Relaxed structures from a DFT study of interstitial C next to interstitial C in C (Fd-3m)

They can include metastable forms and reference structures, such as a clean host or a free molecule. Learned potentials proposed many of the starting structures, and made any amorphous part.

A periodic cell (C258, charge -1, net moment 1 μB), relaxed in HSE06:
258
Lattice="-7.0907 7.0907 7.0907 7.0907 -7.0907 7.0907 7.0907 7.0907 -7.0907" pbc="T T T"
C 7.089 5.331 -5.323
C 6.205 4.448 -4.44
C 6.2 7.969 -4.443
C 7.095 3.574 -3.569
C 5.309 8.843 -3.565
C 3.555 3.54 -3.533
C 5.319 5.325 -3.544
C 3.547 7.085 -3.527
C 6.213 2.693 -2.684
C 7.992 4.477 -2.695
C 6.206 6.212 -2.66
C 4.431 7.969 -2.656
C 2.673 2.651 -2.643
C 4.44 4.437 -2.649
C 2.682 6.195 -2.612
C 3.568 1.757 -1.758
C 7.173 1.914 -1.842
C 5.332 3.559 -1.772
C 8.913 3.639 -1.835
C 7.099 5.334 -1.779
C 5.322 7.093 -1.769
C 3.541 8.853 -1.768
C 1.783 3.527 -1.745
C 3.564 5.318 -1.746
C 1.781 7.087 -1.738
C 8.066 2.808 -0.997
C 0.894 2.647 -0.873
C 4.462 2.673 -0.869
C 2.67 4.428 -0.868
C 6.217 4.445 -0.882
C 0.891 6.199 -0.862
C 4.443 6.206 -0.872
C 2.662 7.974 -0.87
C 0.871 9.744 -0.869
C 4.428 9.736 -0.897
C 2.611 11.482 -0.903
C 6.604 1.271 -0.674
C 8.899 1.849 -0.196
C 10.618 0.019 -0.007
C 7.806 0.968 0.034
C 1.782 1.764 0.004
C 12.405 1.769 -0.006
C 0.003 3.535 0.007
C 3.558 3.549 0.011
C 10.632 3.545 -0.013
C 7.127 3.581 0.004
C 1.779 5.314 0.013
C 5.328 5.325 0.008
C -0.001 7.088 0.016
C 3.552 7.092 0.01
C 1.769 8.861 0.011
C -0.007 10.642 0.012
C 3.531 10.621 -0.009
C 1.765 12.404 -0.004
C 5.37 1.897 0.08
C 9.716 -0.871 0.897
C 13.29 -0.88 0.885
C 0.891 0.883 0.883
C 4.484 0.894 0.903
C 11.508 0.883 0.878
C 9.718 2.643 0.856
C 2.672 2.654 0.89
C 0.891 4.424 0.89
C 4.44 4.441 0.901
C 7.983 4.448 0.889
C -0.889 6.199 0.892
C 2.664 6.205 0.894
C 6.209 6.212 0.886
C 0.885 7.976 0.895
C 4.439 7.982 0.886
C 2.658 9.748 0.884
C -0.891 9.755 0.896
C 0.883 11.529 0.888
C 6.218 2.717 0.978
C 6.556 -0.549 1.316
C 7.619 0.545 1.31
C 3.564 -1.755 1.762
C 10.625 -1.765 1.779
C 1.779 0.006 1.767
C 12.401 -0.001 1.768
C 0.001 1.762 1.764
C 3.559 1.776 1.783
C 10.605 1.753 1.755
C 1.78 3.538 1.77
C 8.841 3.525 1.764
C 5.324 3.584 1.822
C -0.002 5.307 1.769
C 3.552 5.323 1.775
C 7.087 5.329 1.776
C 1.775 7.092 1.774
C 5.328 7.097 1.768
C -0.001 8.868 1.776
C 3.554 8.871 1.766
C -1.776 10.643 1.779
C 1.779 10.647 1.766
C 7.162 -1.762 1.912
C 8.842 -0.065 1.905
C 5.334 0.082 1.942
C 7.013 1.77 1.96
C 2.674 -2.641 2.646
C 0.891 -0.871 2.648
C 0.889 2.645 2.646
C 11.501 2.634 2.636
C -0.894 4.396 2.627
C 9.729 4.412 2.643
C 2.671 7.984 2.648
C 0.892 9.762 2.649
C 9.756 -2.663 2.682
C 6.215 -2.65 2.688
C 4.44 -0.873 2.694
C 11.517 -0.884 2.663
C 2.666 0.889 2.663
C 9.733 0.875 2.686
C 4.427 2.677 2.694
C 7.965 2.654 2.706
C 2.662 4.432 2.655
C 6.204 4.456 2.688
C 0.886 6.201 2.655
C 4.445 6.212 2.652
C 7.963 6.207 2.651
C -0.889 7.975 2.658
C -2.658 9.747 2.668
C 8.045 -0.953 2.828
C 6.132 0.962 2.856
C 3.564 -3.529 3.528
C 1.78 -1.743 3.524
C 0 0.005 3.54
C 1.775 1.772 3.545
C 0.001 3.519 3.517
C 10.615 3.513 3.52
C -1.785 5.263 3.491
C 1.779 5.313 3.528
C 8.831 5.308 3.522
C -0.012 7.088 3.539
C 3.567 7.095 3.521
C -1.768 8.856 3.549
C 1.786 8.873 3.526
C 7.098 -3.55 3.567
C 5.325 -1.767 3.573
C 8.902 -1.81 3.641
C 3.54 0.011 3.568
C 8.856 1.765 3.577
C 3.538 3.556 3.559
C 7.079 3.558 3.578
C 5.32 5.334 3.56
C 7.09 0 3.653
C 5.272 1.819 3.657
C 6.213 -4.432 4.438
C 4.441 -2.65 4.439
C 2.66 -0.871 4.437
C 0.887 0.889 4.431
C -0.893 2.631 4.398
C 9.738 2.644 4.439
C 2.654 2.661 4.442
C -2.69 4.384 4.385
C 0.889 4.407 4.398
C 4.431 4.443 4.445
C 7.96 4.432 4.442
C -0.908 6.128 4.354
C 2.684 6.209 4.391
C 6.202 6.214 4.44
C -2.676 7.95 4.415
C 0.899 7.992 4.414
C 4.456 7.987 4.403
C 2.685 9.775 4.399
C 7.991 -2.683 4.479
C 6.203 -0.89 4.485
C 4.405 0.9 4.485
C 7.978 0.887 4.487
C 6.189 2.687 4.488
C -3.662 5.233 5.24
C -1.934 6.887 5.183
C 7.094 -5.321 5.324
C 5.326 -3.542 5.322
C 3.56 -1.751 5.322
C 1.771 0.009 5.323
C -0.003 1.772 5.312
C 3.528 1.779 5.348
C -1.782 3.498 5.265
C 1.771 3.544 5.317
C 8.832 3.521 5.324
C 0.025 5.284 5.267
C 3.545 5.325 5.317
C 7.084 5.324 5.327
C 1.812 7.078 5.266
C 5.318 7.099 5.317
C 3.587 8.874 5.27
C 7.095 -1.784 5.352
C 5.31 0.005 5.354
C 7.081 1.777 5.356
C 5.312 3.565 5.35
C -0.903 4.369 6.124
C -2.835 6.06 6.068
C 1.002 6.136 6.091
C 2.714 8 6.12
C 6.203 -6.205 6.204
C 4.439 -4.43 6.192
C 6.208 -2.665 6.219
C 2.681 -2.624 6.19
C 0.888 -0.876 6.204
C 4.432 -0.878 6.22
C -0.884 0.89 6.203
C 2.648 0.895 6.221
C 6.199 0.887 6.23
C 0.882 2.668 6.206
C 4.427 2.664 6.226
C 2.667 4.426 6.213
C 6.196 4.446 6.223
C 4.421 6.212 6.207
C 7.973 6.206 6.205
C -4.424 7.967 6.205
C -1.13 7.191 6.259
C -1.901 5.209 6.902
C 7.089 -7.089 7.09
C 1.779 -1.758 7.089
C 5.315 -1.777 7.098
C 0.001 0.007 7.09
C 3.54 0.006 7.101
C -1.77 1.776 7.088
C 1.765 1.781 7.098
C 5.314 1.776 7.107
C 3.546 3.546 7.1
C -0.015 3.559 7.086
C 1.769 5.33 7.073
C 5.31 5.329 7.099
C -3.544 7.06 7.065
C -1.074 6.306 7.178
C 6.201 -4.446 7.969
C 4.424 -2.67 7.968
C 2.654 -0.882 7.977
C 0.883 0.894 7.977
C 4.427 0.889 7.986
C -0.883 2.669 7.974
C 2.655 2.667 7.985
C -2.663 4.43 7.953
C 4.424 4.438 7.986
C 0.877 4.464 7.988
C -4.427 6.206 7.971
C 5.308 -3.57 8.843
C 3.531 -1.785 8.852
C 1.764 0.004 8.86
C 5.312 -0.005 8.863
C 0.004 1.781 8.863
C 3.54 1.776 8.869
C -1.759 3.564 8.853
C 1.769 3.556 8.871
C 4.419 -0.905 9.731
C -0.877 0.895 9.744
C 2.648 0.884 9.743
C -2.643 2.675 9.737
C 0.89 2.665 9.757
C -0.001 0.006 10.636
C 3.52 -0.012 10.612
C -1.755 1.781 10.622
C 1.777 1.772 10.643
C 2.611 -0.91 11.482
C 0.886 0.887 11.524
C 1.766 -0.007 12.401

A periodic cell (C258, charge +1, net moment 1 μB), relaxed in DD-r2SCAN (17.3% exact exchange):
258
Lattice="-7.0916 7.0916 7.0916 7.0916 -7.0916 7.0916 7.0916 7.0916 -7.0916" pbc="T T T"
C 5.324 7.083 -5.321
C 4.443 6.198 -4.424
C 7.974 6.2 -4.435
C 6.207 7.965 -4.441
C 5.321 8.842 -3.562
C 5.323 5.311 -3.541
C 3.571 7.085 -3.523
C 7.091 7.085 -3.549
C 9.756 2.665 -2.661
C 4.435 4.425 -2.654
C 7.983 4.435 -2.66
C 6.207 6.2 -2.659
C 4.441 7.964 -2.653
C 6.207 2.65 -2.639
C 2.676 6.199 -2.639
C 10.649 1.782 -1.777
C 1.773 3.539 -1.772
C 5.324 3.542 -1.767
C 8.892 3.574 -1.773
C 3.553 5.311 -1.762
C 7.094 5.32 -1.775
C 1.775 7.083 -1.761
C 5.322 7.085 -1.769
C 3.534 8.841 -1.776
C 7.159 1.828 -1.745
C 9.779 0.906 -0.879
C 4.454 2.651 -0.881
C 8.037 2.714 -0.874
C 2.663 4.424 -0.884
C 6.209 4.438 -0.883
C 0.885 6.198 -0.882
C 4.432 6.2 -0.881
C 2.649 7.963 -0.881
C 6.201 7.973 -0.89
C 4.407 9.717 -0.901
C 2.565 11.454 -0.915
C 6.49 1.099 -0.645
C 10.653 0.003 0.004
C 1.765 1.766 -0.007
C 8.951 1.839 0.025
C 3.55 3.538 0.003
C 7.109 3.576 0.012
C 1.772 5.311 0.002
C 5.315 5.32 0.001
C 3.539 7.084 0.004
C 7.084 7.093 -0.008
C 1.748 8.841 0.003
C 5.307 8.855 -0.006
C 3.479 10.579 -0.015
C 1.737 12.387 -0.01
C 5.363 1.853 0.082
C 7.382 0.187 0.188
C 9.779 -0.879 0.906
C 0.881 0.88 0.881
C 4.457 0.89 0.891
C 11.536 0.884 0.884
C 2.66 2.652 0.881
C 6.23 2.721 0.947
C 9.801 2.699 0.891
C 0.886 4.426 0.883
C 4.431 4.435 0.892
C 7.982 4.452 0.886
C 2.652 6.199 0.891
C 6.194 6.208 0.88
C 0.871 7.964 0.89
C 4.422 7.973 0.886
C 2.624 9.719 0.883
C 0.867 11.511 0.888
C 8.168 1.004 1.005
C 6.49 -0.645 1.1
C 10.649 -1.778 1.782
C 7.159 -1.745 1.829
C 1.765 -0.007 1.767
C 8.951 0.025 1.84
C -0.001 1.766 1.766
C 3.545 1.769 1.769
C 7.14 1.83 1.831
C 10.663 1.774 1.774
C 1.771 3.541 1.77
C 5.319 3.575 1.802
C 8.872 3.562 1.77
C -0.006 5.31 1.767
C 3.539 5.319 1.776
C 7.075 5.329 1.764
C 1.762 7.085 1.778
C 5.309 7.093 1.769
C -0.011 8.856 1.777
C 3.533 8.858 1.771
C -1.778 10.628 1.779
C 1.76 10.628 1.771
C -0.007 12.402 1.775
C 5.363 0.081 1.854
C 11.529 2.642 2.642
C -0.895 4.4 2.627
C 9.735 4.432 2.639
C 7.945 6.208 2.634
C 9.756 -2.661 2.665
C 6.207 -2.64 2.651
C 4.454 -0.882 2.652
C 8.037 -0.875 2.715
C 2.66 0.881 2.652
C 6.23 0.947 2.721
C 9.801 0.89 2.7
C 0.887 2.653 2.653
C 4.432 2.668 2.668
C 7.994 2.692 2.692
C 2.653 4.431 2.661
C 6.195 4.451 2.673
C 0.875 6.199 2.664
C 4.425 6.208 2.66
C -0.9 7.969 2.66
C 2.651 7.974 2.663
C 6.193 7.982 2.651
C 0.878 9.743 2.664
C 4.426 9.755 2.651
C -0.89 11.515 2.665
C 2.656 11.523 2.653
C 1.773 -1.773 3.54
C 5.324 -1.768 3.542
C 3.55 0.002 3.538
C 1.771 1.77 3.541
C -0.007 3.534 3.534
C 3.538 3.549 3.549
C 10.613 3.51 3.51
C -1.806 5.254 3.481
C 8.807 5.311 3.503
C 3.541 7.093 3.546
C 7.073 7.095 3.535
C 1.768 8.861 3.549
C 8.892 -1.773 3.574
C 7.109 0.011 3.576
C 5.319 1.801 3.576
C 8.872 1.77 3.563
C 7.078 3.559 3.56
C 1.765 5.32 3.55
C 5.309 5.328 3.552
C -0.029 7.083 3.551
C -1.782 8.841 3.552
C -3.545 10.629 3.55
C -0.002 10.63 3.552
C -0.939 6.12 4.349
C 4.435 -2.654 4.426
C 7.983 -2.66 4.436
C 2.663 -0.884 4.425
C 6.209 -0.883 4.438
C 0.886 0.883 4.427
C 4.431 0.892 4.435
C -0.895 2.626 4.401
C 9.735 2.639 4.432
C 2.653 2.66 4.432
C -2.716 4.371 4.372
C 0.879 4.432 4.433
C 4.425 4.436 4.436
C 7.945 4.427 4.428
C 2.66 6.208 4.435
C 6.192 6.21 4.431
C -2.735 7.947 4.373
C 4.432 7.983 4.428
C 7.982 0.886 4.452
C 6.195 2.672 4.451
C 0.884 7.977 4.452
C -2.066 6.847 5.102
C -3.743 5.197 5.198
C 5.323 -3.541 5.311
C 3.553 -1.763 5.312
C 7.094 -1.775 5.321
C 1.772 0.002 5.312
C 5.315 0.001 5.32
C -0.006 1.766 5.31
C 3.539 1.775 5.319
C 7.075 1.764 5.33
C -1.806 3.481 5.255
C 1.765 3.549 5.321
C 8.807 3.502 5.312
C 5.309 3.552 5.329
C -0.033 5.311 5.312
C 3.543 5.321 5.322
C 7.072 5.317 5.318
C 1.791 7.104 5.327
C 5.315 7.095 5.316
C -3.551 8.842 5.317
C -2.957 6.014 6.015
C -0.939 4.348 6.121
C 4.443 -4.425 6.199
C 7.974 -4.436 6.2
C 6.207 -2.659 6.201
C 2.676 -2.64 6.199
C 0.885 -0.883 6.198
C 4.432 -0.882 6.2
C 2.652 0.89 6.2
C 6.194 0.879 6.208
C 7.945 2.633 6.208
C 0.875 2.664 6.199
C 4.425 2.659 6.208
C 2.66 4.435 6.209
C 6.192 4.431 6.211
C 4.433 6.205 6.206
C 7.955 6.198 6.199
C -1.334 7.123 6.17
C -4.458 7.966 6.19
C 6.201 7.977 6.199
C 0.938 6.25 6.25
C -2.066 5.102 6.847
C -3.605 7.043 7.044
C 5.324 -5.321 7.083
C 3.571 -3.524 7.086
C 7.091 -3.55 7.086
C 1.775 -1.762 7.083
C 5.322 -1.77 7.086
C 3.539 0.003 7.085
C 7.084 -0.009 7.094
C 1.762 1.777 7.086
C 5.309 1.769 7.093
C 3.541 3.545 7.094
C 7.073 3.535 7.095
C -0.029 3.55 7.083
C 1.791 5.327 7.104
C 5.315 5.316 7.095
C -1.334 6.169 7.124
C 7.083 7.087 7.088
C -2.735 4.373 7.947
C 6.207 -4.442 7.965
C 4.441 -2.654 7.964
C 2.649 -0.881 7.964
C 6.201 -0.891 7.974
C 0.871 0.89 7.965
C 4.422 0.885 7.973
C -0.9 2.659 7.969
C 2.651 2.662 7.974
C 6.193 2.651 7.983
C 4.432 4.427 7.983
C 0.884 4.451 7.977
C -4.458 6.189 7.967
C 6.201 6.198 7.978
C 5.321 -3.562 8.843
C 3.534 -1.776 8.842
C 1.748 0.003 8.842
C -1.782 3.551 8.842
C -3.551 5.316 8.842
C 5.307 -0.007 8.856
C -0.011 1.776 8.856
C 3.533 1.77 8.858
C 1.768 3.549 8.862
C 4.407 -0.902 9.718
C 2.624 0.883 9.72
C 0.878 2.664 9.744
C 4.426 2.65 9.756
C 3.479 -0.016 10.579
C -1.778 1.778 10.629
C 1.76 1.771 10.629
C -3.545 3.55 10.63
C -0.002 3.551 10.63
C 2.565 -0.915 11.454
C 0.867 0.887 11.512
C -0.89 2.665 11.515
C 2.656 2.652 11.524
C 1.737 -0.011 12.388
C -0.007 1.774 12.402

A periodic cell (C258), relaxed in DD-r2SCAN (17.3% exact exchange):
258
Lattice="-7.0916 7.0916 7.0916 7.0916 -7.0916 7.0916 7.0916 7.0916 -7.0916" pbc="T T T"
C 7.09 5.329 -5.323
C 6.206 4.445 -4.44
C 4.433 6.207 -4.423
C 6.203 7.971 -4.44
C 7.096 3.57 -3.571
C 5.311 8.846 -3.564
C 3.556 3.538 -3.533
C 5.323 5.323 -3.542
C 3.549 7.083 -3.524
C 4.443 4.433 -2.65
C 7.991 4.466 -2.689
C 6.209 6.21 -2.659
C 4.433 7.97 -2.655
C 2.673 2.649 -2.645
C 2.684 6.192 -2.611
C 7.166 1.9 -1.85
C 5.335 3.553 -1.775
C 8.909 3.619 -1.825
C 7.1 5.33 -1.778
C 5.324 7.092 -1.769
C 3.543 8.854 -1.77
C 1.784 3.525 -1.745
C 3.566 5.314 -1.747
C 1.782 7.085 -1.738
C 8.057 2.771 -0.99
C 0.895 2.646 -0.873
C 4.471 2.661 -0.875
C 2.674 4.423 -0.869
C 6.22 4.438 -0.884
C 0.891 6.198 -0.863
C 4.446 6.203 -0.874
C 2.663 7.973 -0.871
C 4.429 9.739 -0.897
C 2.604 11.478 -0.905
C 6.585 1.23 -0.701
C 8.889 1.777 -0.216
C 7.818 0.734 -0.058
C 0 0.001 0
C 10.637 0.018 -0.01
C 1.781 1.762 0.005
C 12.411 1.769 -0.005
C 0.003 3.535 0.007
C 3.564 3.54 0.011
C 10.624 3.528 -0.016
C 7.128 3.57 0.003
C 1.781 5.311 0.013
C 5.331 5.321 0.006
C -0.004 7.086 0.014
C 3.555 7.091 0.008
C 1.767 8.859 0.009
C -0.008 10.641 0.01
C 3.525 10.618 -0.01
C 1.761 12.402 -0.006
C 5.395 1.877 0.074
C 9.739 -0.871 0.914
C 13.294 -0.881 0.886
C 0.891 0.884 0.887
C 4.482 0.887 0.906
C 11.518 0.881 0.879
C 9.706 2.604 0.856
C 2.673 2.652 0.891
C 0.891 4.424 0.89
C 4.444 4.436 0.898
C 7.985 4.439 0.885
C 2.666 6.204 0.892
C 6.211 6.209 0.883
C 0.883 7.975 0.892
C 4.442 7.982 0.884
C 2.655 9.746 0.881
C -0.893 9.755 0.894
C 0.881 11.529 0.886
C 6.227 2.709 0.968
C 6.535 -0.567 1.322
C 7.613 0.512 1.288
C 3.559 -1.758 1.764
C 10.637 -1.766 1.789
C 1.776 0.004 1.771
C 12.407 -0.002 1.771
C 10.607 1.742 1.758
C 0.001 1.767 1.77
C 3.56 1.775 1.782
C 1.781 3.54 1.772
C 8.841 3.512 1.759
C 5.328 3.577 1.817
C -0.003 5.307 1.768
C 3.554 5.321 1.773
C 7.088 5.324 1.772
C 1.776 7.092 1.77
C 5.331 7.096 1.765
C -0.002 8.868 1.772
C 3.556 8.871 1.763
C -1.777 10.642 1.778
C 1.777 10.647 1.764
C 7.155 -1.767 1.92
C 8.844 -0.073 1.909
C 5.327 0.078 1.948
C 7.028 1.761 1.921
C 2.671 -2.643 2.647
C 11.502 2.631 2.636
C -0.897 4.4 2.63
C 9.731 4.405 2.638
C 4.448 6.211 2.648
C 7.963 6.204 2.646
C 2.674 7.985 2.642
C 0.892 9.764 2.644
C 6.211 -2.654 2.693
C 9.76 -2.663 2.685
C 0.89 -0.874 2.652
C 4.436 -0.876 2.698
C 2.665 0.889 2.665
C 9.734 0.87 2.689
C 7.968 2.644 2.696
C 0.89 2.656 2.656
C 4.43 2.675 2.691
C 2.663 4.432 2.655
C 6.205 4.45 2.683
C 0.885 6.203 2.653
C -0.891 7.975 2.654
C -2.66 9.746 2.666
C 8.044 -0.958 2.831
C 6.141 0.96 2.842
C 1.779 -1.75 3.53
C 0.001 0.004 3.543
C 1.774 1.777 3.549
C -0.002 3.538 3.532
C 10.615 3.51 3.518
C -1.789 5.265 3.491
C 1.782 5.319 3.528
C 8.828 5.303 3.516
C -0.012 7.091 3.532
C 3.573 7.097 3.515
C -1.772 8.852 3.545
C 1.79 8.879 3.515
C 7.098 -3.552 3.569
C 5.322 -1.769 3.576
C 8.904 -1.812 3.643
C 3.538 0.009 3.571
C 5.28 1.817 3.649
C 8.857 1.761 3.576
C 7.079 3.55 3.571
C 3.54 3.557 3.557
C 5.322 5.332 3.556
C 7.092 -0.002 3.653
C 6.215 -4.434 4.438
C 4.44 -2.652 4.44
C 2.658 -0.874 4.44
C 0.887 0.892 4.433
C -0.893 2.638 4.403
C 9.738 2.641 4.438
C 2.653 2.669 4.443
C -2.694 4.383 4.384
C 0.893 4.442 4.422
C 4.433 4.442 4.443
C 7.959 4.425 4.436
C -0.914 6.138 4.355
C 2.695 6.207 4.383
C 6.206 6.212 4.436
C -2.686 7.947 4.41
C 0.91 7.998 4.394
C 4.464 7.988 4.399
C -0.88 9.777 4.402
C 2.687 9.775 4.398
C 7.992 -2.686 4.48
C 6.202 -0.891 4.485
C 4.407 0.901 4.482
C 7.979 0.884 4.487
C 6.19 2.684 4.485
C -3.675 5.225 5.236
C -1.962 6.879 5.179
C 1.863 7.107 5.23
C 7.096 -5.323 5.323
C 5.329 -3.542 5.323
C 3.556 -1.757 5.325
C 1.77 0.008 5.324
C -0.003 1.777 5.314
C 3.527 1.783 5.347
C -1.781 3.506 5.266
C 8.829 3.516 5.322
C 1.767 3.561 5.322
C 5.312 3.565 5.348
C 0.009 5.339 5.29
C 3.55 5.329 5.313
C 7.085 5.321 5.324
C 5.325 7.099 5.314
C -3.526 8.844 5.331
C 3.602 8.884 5.264
C 7.096 -1.785 5.353
C 5.308 0.003 5.354
C 7.079 1.774 5.355
C -0.906 4.386 6.132
C -2.857 6.047 6.063
C 2.745 8.005 6.097
C 4.446 -4.43 6.191
C 6.209 -2.666 6.219
C 2.676 -2.636 6.193
C 0.888 -0.879 6.205
C 4.429 -0.881 6.22
C -0.883 0.891 6.203
C 2.647 0.897 6.219
C 6.196 0.887 6.229
C 7.96 2.649 6.22
C 0.881 2.677 6.207
C 4.421 2.672 6.224
C 6.198 4.444 6.221
C 2.653 4.454 6.209
C 4.431 6.212 6.205
C 7.972 6.204 6.204
C 1.017 6.339 6.186
C -4.429 7.965 6.205
C -1.176 7.172 6.259
C -1.924 5.202 6.908
C 1.778 -1.765 7.089
C 5.311 -1.783 7.097
C 0.002 0.006 7.089
C 3.538 0.005 7.1
C -1.769 1.777 7.087
C 1.764 1.785 7.097
C 5.309 1.779 7.106
C -0.015 3.57 7.088
C 3.536 3.561 7.102
C 5.315 5.328 7.099
C 1.778 5.37 7.098
C -3.557 7.055 7.065
C -1.11 6.297 7.189
C 6.204 -4.446 7.972
C 4.418 -2.68 7.97
C 2.653 -0.885 7.975
C 6.199 -0.895 7.982
C 0.882 0.895 7.975
C 4.424 0.889 7.984
C -0.883 2.673 7.974
C 2.652 2.673 7.984
C -2.674 4.425 7.957
C 4.426 4.441 7.988
C 0.874 4.479 7.99
C -4.433 6.204 7.974
C 5.307 -3.573 8.846
C 3.529 -1.79 8.85
C 1.762 0.002 8.857
C 5.309 -0.006 8.861
C 0.005 1.783 8.861
C 3.538 1.777 8.867
C -1.762 3.563 8.855
C 1.77 3.562 8.871
C 4.416 -0.906 9.729
C -0.876 0.894 9.741
C 2.645 0.883 9.74
C -2.645 2.673 9.737
C 0.889 2.667 9.756
C -0.001 0.004 10.633
C 3.513 -0.015 10.607
C -1.752 1.78 10.62
C 1.776 1.772 10.641
C -3.528 3.562 10.619
C 2.604 -0.916 11.477
C 0.885 0.886 11.522
C 1.763 -0.01 12.399
C -0.884 0.885 13.296
